Relaxed point defects in Cu2Ga2TeSe3 (C2)

Each is one defect in a periodic cell, named by the atoms that it adds and removes. Nearby atoms may have rearranged, and its site needn't be the most stable one. Unless it was free, the lattice is the bulk crystal's, which may come from another functional.

Te in place of one Cu atom (Cu11Ga12Se18Te7, charge +2, atomic moments summing to 0.7 μB), loosely relaxed in r2SCAN:
48
Lattice="3.768 -8.5615 5.1347 3.768 8.5615 5.1347 -5.1117 0 10.2456" pbc="T T T"
Se 1.23 -4.211 3.848
Se 1.477 1.764 3.779
Te -0.058 -0.434 4.285
Te 3.746 -1.414 5.116
Cu 1.787 -2.899 5.79
Cu 1.79 2.94 5.875
Se 0.002 -1.558 6.792
Ga 4.379 -5.46 6.999
Ga 4.385 0.135 7.111
Ga 4.478 5.761 7.065
Se 2.351 7.067 7.369
Se 2.487 -4.164 7.717
Se 2.48 1.55 7.693
Ga 0.571 -5.566 8.264
Ga 0.433 5.799 8.314
Ga 0.589 0.224 8.419
Se -1.335 -4.24 9.049
Se 4.937 -1.347 8.971
Se -1.351 1.542 9.01
Cu 3.168 -2.864 9.609
Cu -3.111 0.006 9.578
Cu 3.205 2.853 9.569
Te 1.149 -7.115 10.293
Te 1.207 -1.421 10.316
Te 1.231 4.302 10.259
Cu 5.478 0.084 10.822
Cu -0.811 -2.842 10.943
Cu -0.788 2.908 10.915
Se 3.698 -4.199 11.545
Se -2.583 -1.32 11.512
Se 3.728 1.548 11.533
Ga 1.816 -5.563 12.274
Ga 1.871 0.152 12.25
Ga 1.7 5.754 12.353
Se -0.098 -4.161 12.812
Se -0.015 1.576 12.769
Se -0.111 7.254 12.857
Ga -1.854 0.144 13.34
Ga -1.984 -5.582 13.378
Ga -2.03 5.865 13.401
Se 2.409 -1.307 14.139
Cu 0.63 -2.841 14.674
Cu 0.662 2.796 14.705
Te -1.309 4.254 15.321
Te -1.338 -7.124 15.364
Cu 2.958 -0.005 16.099
Se 1.198 -4.136 16.627
Se 1.176 1.5 16.664

Te in place of one Ga atom (Cu12Ga11Se18Te7, charge +1), relaxed in r2SCAN:
48
Lattice="3.768 -8.5615 5.1347 3.768 8.5615 5.1347 -5.1117 0 10.2456" pbc="T T T"
Se 1.226 -4.203 3.805
Se 1.311 1.184 4.061
Cu -0.647 -0.113 4.433
Te 3.698 4.257 5.09
Te 3.792 -7.081 5.206
Cu 1.673 -2.733 5.643
Cu 1.764 2.749 5.822
Se -0.097 -1.311 6.428
Ga 4.411 0.118 7.127
Ga 4.384 5.81 7.063
Te 4.418 -5.265 7.497
Se 2.485 7.215 7.642
Se 2.062 -3.944 7.654
Se 2.517 1.518 7.734
Ga 0.592 5.817 8.227
Ga 0.396 -5.574 8.29
Ga 0.595 0.13 8.282
Se 5.025 -1.366 8.977
Se -1.284 1.524 8.974
Cu 3.202 -2.901 9.522
Cu -3.104 0.064 9.632
Cu 3.237 2.848 9.594
Te 1.22 -7.109 10.212
Te 1.212 -1.438 10.267
Te 1.273 4.325 10.258
Cu -0.787 -2.883 10.909
Cu 5.558 0.029 10.908
Cu -0.632 2.797 10.912
Se -2.284 4.464 11.372
Se 3.748 -4.233 11.502
Se -2.578 -1.385 11.512
Se 3.725 1.508 11.536
Ga 1.858 -5.591 12.228
Ga 1.857 0.117 12.236
Ga 1.814 5.857 12.292
Se -0.042 -4.185 12.797
Se -0.061 1.486 12.832
Se -0.04 7.338 12.853
Ga -1.96 -5.553 13.394
Ga -1.895 -0.005 13.401
Ga -1.903 5.886 13.356
Se 2.511 -1.323 14.091
Se 2.302 4.349 14.16
Cu 0.744 -2.842 14.626
Cu 0.561 2.781 14.768
Te -1.273 -1.507 15.412
Cu 3.016 0.011 16.049
Se 1.208 1.484 16.691

Cu in place of one Se atom (Cu13Ga12Se17Te6, charge +1), relaxed in r2SCAN:
48
Lattice="3.768 -8.5615 5.1347 3.768 8.5615 5.1347 -5.1117 0 10.2456" pbc="T T T"
Se 1.204 1.507 3.826
Cu -0.586 0.005 4.453
Te 3.795 -7.068 5.226
Te 3.771 -1.493 5.155
Cu 1.628 -2.748 5.617
Cu 1.789 2.779 5.771
Se -0.078 -1.353 6.417
Se 0.003 4.299 6.415
Ga 4.403 0.124 7.11
Ga 4.39 5.798 7.101
Ga 4.264 -5.361 7.221
Cu 2.495 -3.805 7.704
Se 2.49 1.511 7.69
Se 2.493 7.208 7.694
Ga 0.722 -5.363 8.156
Ga 0.578 0.122 8.27
Ga 0.592 5.804 8.284
Se 5.067 -1.343 8.964
Se -1.332 1.481 8.974
Se 4.98 4.292 8.969
Cu -3.14 -0.003 9.608
Cu 3.192 2.772 9.61
Cu 3.358 -2.721 9.789
Te 1.2 -7.071 10.154
Te 1.198 -1.491 10.23
Te 1.214 4.245 10.277
Cu -0.828 -2.912 10.91
Cu 5.58 0.007 10.935
Cu -0.767 2.797 10.941
Se -2.59 -1.379 11.517
Se 3.78 1.504 11.556
Ga 1.828 -5.626 12.214
Ga 1.894 0.1 12.238
Ga 1.795 5.812 12.281
Se -0.067 -4.203 12.812
Se -0.067 1.454 12.815
Se -0.064 7.293 12.813
Ga -1.925 5.816 13.345
Ga -1.958 -5.629 13.411
Ga -2.026 0.098 13.389
Se 2.455 -1.377 14.111
Se 2.415 4.327 14.11
Cu 0.685 -2.908 14.716
Cu 0.634 2.799 14.687
Te -1.343 4.25 15.346
Cu 3.016 0 16.017
Se 1.224 -4.229 16.649
Se 1.203 1.48 16.65

Cu in place of one Se atom (Cu13Ga12Se17Te6, charge -1), loosely relaxed in r2SCAN:
48
Lattice="3.768 -8.5615 5.1347 3.768 8.5615 5.1347 -5.1117 0 10.2456" pbc="T T T"
Se 1.276 1.437 3.881
Cu -0.673 0.106 4.405
Te 3.629 -1.656 5.285
Te 3.838 -6.889 5.391
Cu 1.356 -3.052 5.831
Cu 1.808 2.773 5.805
Se -0.184 -1.291 6.347
Se 0.023 4.284 6.471
Ga 4.411 0.06 7.125
Ga 4.386 5.786 7.079
Ga 4.421 -5.114 7.591
Ga 0.564 -5.066 7.73
Cu 2.519 -3.814 7.731
Se 2.491 1.463 7.693
Se 2.495 7.207 7.697
Ga 0.565 0.064 8.244
Ga 0.598 5.791 8.309
Se 4.967 4.279 8.917
Se 5.169 -1.273 9.03
Se -1.313 1.472 8.957
Cu 3.177 2.775 9.579
Cu 3.578 -2.931 9.651
Cu -3.188 0.081 9.686
Te 1.172 -6.864 9.965
Te 1.316 -1.632 10.113
Te 1.229 4.259 10.307
Cu -0.776 -2.929 10.868
Cu 5.668 0.103 10.987
Cu -0.723 2.74 10.958
Se -2.575 -1.407 11.521
Se 3.72 1.437 11.499
Se -2.421 4.355 11.554
Ga 1.81 -5.653 12.158
Ga 1.885 -0.01 12.167
Ga 1.726 5.897 12.289
Se -0.067 -4.212 12.812
Se -0.067 1.336 12.816
Se -0.068 7.426 12.806
Ga -1.865 5.896 13.334
Ga -1.939 -5.659 13.46
Ga -2.008 -0.024 13.471
Se 2.442 -1.404 14.109
Se 2.296 4.356 14.062
Cu 0.596 2.743 14.666
Cu 0.623 -2.916 14.759
Te -1.357 4.261 15.318
Cu 3.081 0.102 15.921
Se 1.185 1.468 16.661

Cu in place of one Se atom (Cu13Ga12Se17Te6, charge -3), loosely relaxed in r2SCAN:
48
Lattice="3.768 -8.5615 5.1347 3.768 8.5615 5.1347 -5.1117 0 10.2456" pbc="T T T"
Se 1.147 1.449 3.905
Cu -0.8 0.12 4.418
Te 3.743 4.328 5.123
Te 3.597 -1.62 5.277
Te 3.913 -6.87 5.377
Cu 1.345 -3.101 5.85
Cu 1.824 2.748 5.804
Se -0.216 -1.298 6.268
Se 0.067 4.264 6.543
Ga 4.425 0.04 7.147
Ga 4.406 5.863 7.094
Ga 0.548 -5.057 7.451
Ga 4.291 -5.039 7.623
Se 2.519 1.449 7.714
Se 2.469 7.234 7.692
Cu 2.376 -3.717 7.908
Ga 0.64 -0.081 8.223
Ga 0.549 5.838 8.364
Se 4.992 4.29 8.889
Se -1.217 1.413 8.982
Se 5.247 -1.249 9.066
Cu 3.917 -3.168 9.575
Cu 3.233 2.783 9.63
Te 1.503 -2.041 9.708
Cu -3.121 0.074 9.722
Te 1.12 -6.804 9.983
Te 1.226 4.246 10.306
Cu -0.688 -2.964 10.786
Cu 5.685 0.208 11.009
Cu -0.783 2.779 10.974
Se 3.679 1.408 11.534
Se -2.479 -1.403 11.556
Se -2.5 4.398 11.566
Ga 1.506 -0.093 11.946
Ga 1.852 -5.695 12.182
Ga 1.743 5.877 12.286
Se -0.022 -4.201 12.81
Se -0.02 7.424 12.838
Se -0.279 1.577 12.998
Ga -1.836 5.907 13.32
Ga -1.903 -5.648 13.454
Ga -2.065 0.101 13.51
Se 2.301 4.3 14.007
Se 2.437 -1.378 14.132
Cu 0.631 -2.859 14.761
Cu 0.587 2.82 14.83
Cu 3.112 0.066 15.942
Se 1.214 1.442 16.687

Cu in place of one Te atom (Cu13Ga12Se18Te5, charge -1), relaxed in r2SCAN:
48
Lattice="3.768 -8.5615 5.1347 3.768 8.5615 5.1347 -5.1117 0 10.2456" pbc="T T T"
Se 1.3 -4.238 3.836
Se 1.311 1.519 4.009
Cu -0.529 0.041 4.47
Cu 1.749 -2.908 5.817
Cu 1.802 2.904 5.909
Se -0.016 -1.335 6.409
Ga 4.397 -5.994 6.962
Ga 4.397 0.162 7.048
Ga 4.441 5.816 7.159
Se 2.577 -4.243 7.65
Se 2.545 7.311 7.675
Se 2.486 1.538 7.761
Ga 0.601 5.905 8.242
Ga 0.634 -5.499 8.268
Ga 0.557 0.137 8.289
Se -1.318 -4.16 8.97
Se 5.023 -1.275 8.962
Se -1.358 1.564 8.981
Cu 3.234 -2.859 9.518
Cu -3.063 -0.012 9.569
Cu 3.221 2.926 9.596
Te 1.212 -7.094 10.255
Te 1.208 -1.462 10.252
Te 1.215 4.357 10.252
Cu 5.485 -0.024 10.937
Cu -0.795 2.931 10.919
Cu -0.823 -2.854 10.986
Se 3.739 -4.157 11.535
Se -2.61 -1.27 11.544
Se 3.785 1.556 11.529
Ga 1.789 -5.495 12.241
Ga 1.869 0.132 12.218
Ga 1.831 5.904 12.262
Se -0.059 1.536 12.748
Se -0.111 7.313 12.833
Se -0.16 -4.243 12.855
Ga -2.015 5.827 13.345
Ga -1.964 -6 13.546
Ga -1.972 0.165 13.458
Se 2.445 -1.339 14.098
Cu 0.616 2.905 14.6
Cu 0.675 -2.907 14.686
Cu -1.342 -7.269 15.379
Te -1.343 -1.475 15.375
Te -1.347 4.329 15.373
Cu 2.95 0.036 16.039
Se 1.113 1.52 16.501
Se 1.128 -4.229 16.672

Cu in place of one Te atom (Cu13Ga12Se18Te5, charge -3), loosely relaxed in r2SCAN:
48
Lattice="3.768 -8.5615 5.1347 3.768 8.5615 5.1347 -5.1117 0 10.2456" pbc="T T T"
Se 1.432 -4.209 3.76
Se 1.116 1.504 4.017
Cu -0.666 -0.011 4.554
Te 3.716 -1.445 5.085
Te 3.752 4.311 5.134
Cu 3.118 -6.952 5.36
Cu 1.749 -2.907 5.817
Cu 1.774 2.872 5.867
Se -0.052 -1.364 6.454
Ga 4.379 -5.879 6.975
Ga 4.359 0.169 7.026
Ga 4.48 5.819 7.141
Se 2.446 1.526 7.744
Se 2.626 -4.054 7.771
Se 2.493 7.127 7.817
Ga 0.761 -5.509 8.133
Ga 0.508 0.098 8.377
Ga 0.535 5.74 8.393
Se 5.024 -1.322 8.903
Se -1.465 1.582 8.927
Se -1.263 -4.213 8.957
Cu 3.335 2.965 9.482
Cu -3.701 0.748 9.587
Cu 3.124 -2.688 9.676
Te 1.101 -7.102 10.213
Te 1.269 4.182 10.349
Te 1.197 -1.228 10.455
Cu -0.872 -2.683 10.924
Cu -0.859 2.87 10.896
Cu 5.447 -0.436 11.013
Se 4.596 1.765 11.168
Se -2.767 -1.13 11.432
Se 3.745 -4.162 11.544
Ga 1.799 -5.498 12.167
Ga 1.803 5.862 12.31
Ga 2.14 0.68 12.562
Se -0.16 -4.214 12.751
Se -0.341 1.551 12.815
Se -0.079 7.322 12.949
Ga -1.972 5.818 13.333
Ga -2.155 0.187 13.427
Ga -1.671 -6.13 13.465
Se 2.438 -1.51 14.171
Cu 0.616 2.88 14.578
Cu 0.592 -2.965 14.678
Cu 2.934 -0.131 16.075
Se 1.131 1.462 16.489
Se 1.114 -4.216 16.679

Cu in place of one Te atom (Cu13Ga12Se18Te5, charge -4, atomic moments summing to 0.6 μB), loosely relaxed in r2SCAN:
48
Lattice="3.768 -8.5615 5.1347 3.768 8.5615 5.1347 -5.1117 0 10.2456" pbc="T T T"
Se 1.42 -4.177 3.756
Se 1.098 1.53 3.982
Cu -0.666 -0.001 4.541
Te 3.703 -1.429 5.075
Te 3.741 4.325 5.14
Cu 3.158 -7.061 5.376
Cu 1.734 -2.906 5.821
Cu 1.771 2.866 5.844
Se -0.068 -1.354 6.455
Ga 4.314 -5.809 6.917
Ga 4.386 0.16 7.024
Ga 4.454 5.847 7.156
Se 2.454 1.519 7.721
Se 2.53 -4.062 7.79
Se 2.466 7.148 7.799
Ga 0.652 -5.58 8.064
Ga 0.509 0.108 8.379
Ga 0.552 5.736 8.408
Se 4.936 -1.434 8.843
Se -1.475 1.562 8.943
Se -1.291 -4.167 8.997
Cu 3.372 2.922 9.482
Cu -3.703 0.635 9.611
Cu 3.022 -2.73 9.716
Te 1.111 -7.084 10.226
Te 1.298 4.157 10.358
Te 1.199 -1.166 10.492
Cu -0.866 -2.659 10.929
Cu 5.593 -0.519 10.879
Cu -0.85 2.853 10.905
Se 4.637 1.648 11.105
Se -2.754 -1.133 11.439
Se 3.751 -4.167 11.556
Ga 1.806 -5.497 12.184
Ga 1.784 5.859 12.321
Ga 2.216 0.754 12.577
Se -0.115 -4.168 12.744
Se -0.318 1.564 12.843
Se -0.089 7.326 12.946
Ga -1.978 5.818 13.319
Ga -2.164 0.217 13.419
Ga -1.625 -6.075 13.569
Se 2.47 -1.463 14.168
Cu 0.621 2.89 14.627
Cu 0.612 -2.911 14.671
Cu 2.942 -0.095 16.088
Se 1.146 1.488 16.543
Se 1.129 -4.203 16.654

Cu in place of one Ga atom (Cu13Ga11Se18Te6, charge -2), loosely relaxed in r2SCAN:
48
Lattice="3.768 -8.5615 5.1347 3.768 8.5615 5.1347 -5.1117 0 10.2456" pbc="T T T"
Se 1.262 -4.199 3.836
Se 1.212 1.519 3.844
Cu -0.536 -0.002 4.45
Te 3.734 4.299 5.119
Te 3.793 -7.076 5.208
Cu 1.76 -2.868 5.826
Cu 1.77 2.796 5.797
Se -0.039 -1.338 6.414
Ga 4.408 0.095 7.124
Ga 4.412 5.834 7.106
Cu 4.42 -5.564 7.166
Se 2.505 -4.194 7.667
Se 2.509 1.521 7.714
Se 2.494 7.246 7.684
Ga 0.628 -5.493 8.258
Ga 0.578 0.135 8.276
Ga 0.589 5.839 8.255
Se -1.349 -4.206 8.988
Se 5.009 -1.377 8.98
Se -1.312 1.515 8.989
Cu 3.179 -2.891 9.546
Cu -3.154 0.028 9.594
Cu 3.243 2.847 9.597
Te 1.21 -7.12 10.238
Te 1.242 4.286 10.25
Te 1.217 -1.421 10.268
Cu -0.792 -2.858 10.933
Cu 5.576 0.009 10.893
Cu -0.786 2.895 10.943
Se 3.747 -4.21 11.53
Se -2.578 -1.332 11.543
Se 3.758 1.51 11.56
Ga 1.846 -5.583 12.242
Ga 1.84 0.164 12.245
Ga 1.842 5.844 12.259
Se -0.066 -4.188 12.818
Se -0.089 1.53 12.821
Se -0.05 7.254 12.83
Ga -1.979 5.803 13.289
Ga -1.95 -5.655 13.442
Ga -2.05 0.166 13.456
Se 2.46 -1.339 14.096
Cu 0.691 -2.88 14.727
Cu 0.609 2.847 14.715
Te -1.332 -1.453 15.374
Cu 2.99 -0.005 16.064
Se 1.172 1.496 16.649
Se 1.161 -4.223 16.655

Cu in place of one Ga atom (Cu13Ga11Se18Te6, charge -1, atomic moments summing to 0.8 μB), relaxed in r2SCAN:
48
Lattice="3.768 -8.5615 5.1347 3.768 8.5615 5.1347 -5.1117 0 10.2456" pbc="T T T"
Se 1.215 1.52 3.837
Se 1.245 -4.199 3.853
Cu -0.535 0.005 4.449
Te 3.749 4.282 5.12
Te 3.785 -7.074 5.221
Cu 1.755 -2.856 5.835
Cu 1.768 2.799 5.791
Se -0.038 -1.338 6.405
Ga 4.405 0.104 7.129
Ga 4.41 5.823 7.109
Cu 4.443 -5.551 7.155
Se 2.517 -4.196 7.645
Se 2.495 1.523 7.714
Se 2.5 7.242 7.689
Ga 0.632 -5.526 8.245
Ga 0.573 0.129 8.276
Ga 0.584 5.845 8.254
Se -1.327 -4.216 8.984
Se 5.009 -1.379 8.983
Se -1.332 1.515 8.997
Cu 3.182 -2.901 9.534
Cu -3.157 0.015 9.607
Cu 3.22 2.852 9.596
Te 1.216 -7.121 10.243
Te 1.214 -1.442 10.257
Te 1.222 4.295 10.254
Cu -0.794 -2.863 10.931
Cu 5.58 -0.002 10.899
Cu -0.797 2.895 10.94
Se 3.748 -4.211 11.53
Se -2.578 -1.336 11.541
Se 3.76 1.501 11.538
Ga 1.84 -5.576 12.243
Ga 1.847 0.147 12.241
Ga 1.847 5.837 12.265
Se -0.073 -4.183 12.827
Se -0.083 1.528 12.808
Se -0.043 7.266 12.832
Ga -1.959 5.814 13.317
Ga -1.964 -5.641 13.441
Ga -2.039 0.164 13.446
Se 2.457 -1.336 14.104
Cu 0.681 -2.866 14.729
Cu 0.626 2.838 14.704
Te -1.335 -1.441 15.378
Cu 2.989 0.002 16.066
Se 1.172 -4.19 16.657
Se 1.175 1.501 16.657

Ga in place of one Se atom (Cu12Ga13Se17Te6, charge -1), loosely relaxed in r2SCAN:
48
Lattice="3.768 -8.5615 5.1347 3.768 8.5615 5.1347 -5.1117 0 10.2456" pbc="T T T"
Se 1.29 -4.187 3.793
Ga 1.138 1.635 4.143
Cu -0.655 -0.048 4.589
Te 3.693 4.197 5.06
Cu 1.819 -2.779 5.699
Cu 1.735 2.898 6.08
Se -0.005 -1.353 6.447
Ga 4.44 5.802 7.033
Ga 4.437 0.088 7.052
Ga 4.491 -5.557 7.298
Se 2.459 -4.072 7.592
Se 2.6 7.302 7.698
Se 2.57 1.499 7.803
Ga 0.641 -5.508 8.2
Ga 0.607 0.144 8.296
Ga 0.632 5.94 8.297
Se -1.317 -4.234 8.949
Se 5.059 -1.348 8.953
Se -1.286 1.525 8.967
Cu 3.221 -2.837 9.502
Cu -3.101 0.004 9.582
Cu 3.299 2.888 9.628
Te 1.215 -7.058 10.241
Te 1.273 4.312 10.227
Te 1.246 -1.421 10.265
Cu -0.736 -2.904 10.879
Cu 5.647 -0.003 10.887
Cu -0.728 2.885 10.91
Se -2.54 -1.424 11.45
Se 3.831 1.5 11.525
Se 3.749 -4.082 11.562
Ga 1.882 0.192 12.223
Ga 1.9 -5.539 12.252
Ga 1.857 5.836 12.255
Se -0.025 -4.17 12.789
Se -0.041 1.517 12.755
Se -0.04 7.253 12.814
Ga -2.2 0.262 13.321
Ga -1.959 5.817 13.304
Ga -1.92 -5.6 13.388
Se 2.49 -1.279 14.108
Cu 0.637 2.83 14.642
Cu 0.695 -2.823 14.654
Te -1.283 -1.393 15.278
Te -1.273 -7.061 15.404
Cu 2.997 0.031 16.071
Se 1.238 -4.159 16.567
Se 1.196 1.534 16.629

Ga in place of one Se atom (Cu12Ga13Se17Te6, charge -3), relaxed in r2SCAN:
48
Lattice="3.768 -8.5615 5.1347 3.768 8.5615 5.1347 -5.1117 0 10.2456" pbc="T T T"
Se 1.283 -4.145 3.761
Ga 1.062 1.503 4.207
Cu -0.623 -0.09 4.422
Te 3.74 4.25 5.121
Cu 1.776 -2.767 5.71
Cu 1.79 2.872 5.952
Se -0.062 -1.326 6.4
Ga 4.51 5.918 6.988
Ga 4.409 0.073 7.075
Ga 4.524 -5.634 7.424
Se 2.445 -4.097 7.583
Se 2.514 7.237 7.646
Se 2.568 1.531 7.781
Ga 0.618 0.145 8.245
Ga 0.548 5.91 8.2
Ga 0.647 -5.527 8.25
Se -1.296 -4.243 9.015
Se 5.059 -1.365 8.965
Se -1.269 1.527 8.962
Cu 3.232 -2.891 9.504
Cu -3.092 0.019 9.6
Cu 3.284 2.92 9.611
Te 1.183 -7.143 10.237
Te 1.291 -1.403 10.239
Te 1.272 4.364 10.212
Cu -0.689 -2.873 10.912
Cu 5.645 0.014 10.882
Cu -0.708 2.907 10.911
Se 3.752 -4.196 11.507
Se -2.425 -1.323 11.489
Se 3.847 1.533 11.522
Ga 1.881 -5.594 12.205
Ga 1.905 0.214 12.215
Ga 1.872 5.82 12.293
Se -0.02 -4.193 12.807
Se 0.021 1.558 12.759
Se -0.043 7.249 12.843
Ga -1.946 5.796 13.331
Ga -1.956 -5.607 13.402
Ga -2.183 0.422 13.364
Se 2.438 -1.262 14.103
Cu 0.66 -2.816 14.672
Cu 0.635 2.837 14.688
Te -1.322 -1.372 15.293
Te -1.266 -7.04 15.421
Cu 2.977 -0.001 16.099
Se 1.225 -4.161 16.588
Se 1.169 1.505 16.648

Ga in place of one Se atom (Cu12Ga13Se17Te6, charge -2, atomic moments summing to 0.6 μB), loosely relaxed in r2SCAN:
48
Lattice="3.768 -8.5615 5.1347 3.768 8.5615 5.1347 -5.1117 0 10.2456" pbc="T T T"
Se 1.289 -4.162 3.782
Ga 1.102 1.554 4.172
Cu -0.64 -0.053 4.505
Te 3.722 4.229 5.098
Cu 1.798 -2.763 5.709
Cu 1.76 2.888 6.018
Se -0.04 -1.337 6.424
Ga 4.475 5.857 7.014
Ga 4.42 0.081 7.065
Ga 4.508 -5.601 7.364
Se 2.454 -4.086 7.587
Se 2.56 7.272 7.674
Se 2.566 1.514 7.792
Ga 0.644 -5.516 8.223
Ga 0.605 5.919 8.246
Ga 0.607 0.148 8.27
Se -1.309 -4.233 8.973
Se 5.058 -1.357 8.96
Se -1.281 1.528 8.967
Cu 3.223 -2.864 9.502
Cu -3.095 0.01 9.59
Cu 3.296 2.905 9.614
Te 1.182 -7.098 10.24
Te 1.264 -1.411 10.248
Te 1.272 4.33 10.216
Cu -0.717 -2.887 10.895
Cu 5.647 0.005 10.882
Cu -0.72 2.897 10.918
Se 3.743 -4.137 11.536
Se -2.49 -1.373 11.473
Se 3.843 1.518 11.52
Ga 1.884 -5.572 12.227
Ga 1.902 0.198 12.214
Ga 1.859 5.831 12.269
Se -0.024 -4.18 12.798
Se 0.005 1.534 12.758
Se -0.044 7.253 12.827
Ga -2.177 0.345 13.344
Ga -1.952 5.807 13.321
Ga -1.937 -5.601 13.398
Se 2.477 -1.283 14.097
Cu 0.682 -2.823 14.666
Cu 0.639 2.836 14.668
Te -1.296 -1.381 15.286
Te -1.269 -7.052 15.41
Cu 2.976 0.007 16.08
Se 1.232 -4.16 16.582
Se 1.179 1.521 16.643

Ga in place of one Te atom (Cu12Ga13Se18Te5, charge +3), relaxed in r2SCAN:
48
Lattice="3.768 -8.5615 5.1347 3.768 8.5615 5.1347 -5.1117 0 10.2456" pbc="T T T"
Se 1.228 1.431 3.841
Se 1.228 -4.245 3.866
Cu -0.609 -0.014 4.475
Te 3.749 4.25 5.112
Cu 1.735 -2.807 5.714
Cu 1.741 2.82 5.771
Se -0.029 -1.33 6.396
Ga 4.312 0.182 7.061
Ga 4.402 5.786 7.104
Ga 4.53 -5.28 7.575
Se 2.448 -4.156 7.594
Se 2.421 1.556 7.704
Se 2.535 7.254 7.691
Ga 0.571 5.851 8.238
Ga 0.574 -5.6 8.272
Ga 0.544 0.115 8.294
Se 5.025 -1.313 8.927
Se -1.307 -4.193 8.963
Se -1.395 1.512 9.003
Cu 3.231 -2.921 9.525
Cu -3.055 -0.155 9.517
Cu 3.166 2.865 9.576
Te 1.233 -1.481 10.237
Te 1.19 4.306 10.24
Te 1.195 -7.131 10.257
Cu -0.772 2.835 10.92
Cu -0.78 -2.883 10.953
Cu 5.455 -0.141 10.954
Se 3.739 -4.205 11.521
Se -2.595 -1.351 11.513
Se 3.805 1.518 11.479
Ga 1.832 -5.569 12.23
Ga 1.892 0.094 12.2
Ga 1.882 5.835 12.227
Se -0.013 1.517 12.764
Se -0.101 7.274 12.75
Se -0.081 -4.191 12.862
Ga -1.999 -5.609 13.334
Ga -1.911 0.142 13.355
Ga -1.946 5.822 13.376
Se 2.457 -1.342 14.092
Cu 0.642 2.883 14.614
Cu 0.659 -2.825 14.692
Ga -1.503 -7.771 14.909
Te -1.35 -1.423 15.348
Cu 2.91 0.055 16.018
Se 1.198 -4.204 16.631
Se 1.121 1.522 16.599

Ga in place of one Te atom (Cu12Ga13Se18Te5, charge -1), relaxed in r2SCAN:
48
Lattice="3.768 -8.5615 5.1347 3.768 8.5615 5.1347 -5.1117 0 10.2456" pbc="T T T"
Se 1.231 -4.17 3.868
Se 1.276 1.559 3.856
Cu -0.522 0.068 4.455
Ga 3.764 -7.431 5.13
Te 3.767 -1.422 5.132
Cu 1.742 -2.842 5.822
Cu 1.781 2.864 5.818
Se -0.042 -1.302 6.408
Ga 4.374 -5.745 6.832
Ga 4.401 0.178 7.075
Ga 4.409 5.832 7.156
Se 2.529 -4.177 7.662
Se 2.455 1.547 7.72
Se 2.498 7.259 7.728
Ga 0.632 -5.523 8.24
Ga 0.521 0.159 8.296
Ga 0.58 5.85 8.276
Se 4.973 -1.362 8.928
Se -1.317 -4.192 8.954
Se -1.451 1.515 9.023
Cu 3.192 -2.883 9.574
Cu -3.14 -0.153 9.615
Cu 3.218 2.871 9.586
Te 1.212 -7.086 10.253
Te 1.212 -1.424 10.252
Te 1.213 4.281 10.257
Cu -0.772 -2.882 10.932
Cu 5.566 -0.156 10.892
Cu -0.796 2.869 10.926
Se 3.878 1.513 11.484
Se 3.738 -4.194 11.553
Se -2.555 -1.359 11.58
Ga 1.905 0.158 12.209
Ga 1.844 5.858 12.233
Ga 1.792 -5.524 12.267
Se -0.098 -4.169 12.842
Se -0.03 1.546 12.789
Se -0.081 7.266 12.782
Ga -1.972 0.176 13.433
Ga -1.986 5.834 13.352
Ga -1.936 -5.739 13.672
Se 2.468 -1.303 14.098
Cu 0.679 -2.835 14.686
Cu 0.638 2.866 14.688
Te -1.345 4.322 15.375
Cu 2.942 0.069 16.05
Se 1.198 -4.165 16.638
Se 1.149 1.565 16.651

Ga in place of one Te atom (Cu12Ga13Se18Te5, charge -3), relaxed in r2SCAN:
48
Lattice="3.768 -8.5615 5.1347 3.768 8.5615 5.1347 -5.1117 0 10.2456" pbc="T T T"
Se 1.277 -4.176 3.828
Se 1.207 1.538 3.861
Cu -0.555 0.007 4.44
Cu 1.732 -2.858 5.806
Cu 1.803 2.851 5.789
Se -0.056 -1.326 6.41
Ga 4.243 -5.786 6.787
Ga 4.482 0.156 7.078
Ga 4.403 5.864 7.172
Se 2.481 -4.148 7.707
Se 2.566 1.546 7.674
Se 2.443 7.25 7.691
Ga 0.61 -5.533 8.246
Ga 0.579 0.217 8.249
Ga 0.589 5.81 8.298
Se -1.33 -4.208 8.975
Se 4.994 -1.346 8.966
Se -1.388 1.503 8.983
Cu 3.188 -2.837 9.598
Cu -3.163 0.004 9.599
Cu 3.276 2.867 9.567
Te 1.213 -7.099 10.251
Te 1.215 -1.357 10.256
Te 1.208 4.188 10.255
Cu -0.759 -2.84 10.911
Cu 5.583 0.006 10.911
Cu -0.862 2.859 10.933
Se 3.755 -4.208 11.536
Se -2.564 -1.345 11.541
Se 3.806 1.509 11.521
Ga 1.836 5.806 12.213
Ga 1.817 -5.536 12.259
Ga 1.846 0.22 12.26
Se -0.053 -4.152 12.802
Se -0.141 1.548 12.833
Se -0.017 7.248 12.816
Ga -1.975 5.862 13.329
Ga -2.053 0.155 13.43
Ga -1.818 -5.784 13.725
Se 2.478 -1.32 14.098
Cu 0.689 -2.852 14.697
Cu 0.618 2.852 14.719
Ga -1.344 -7.465 15.378
Te -1.344 -1.431 15.378
Te -1.344 4.355 15.375
Cu 2.979 0.009 16.07
Se 1.219 1.543 16.65
Se 1.144 -4.176 16.673
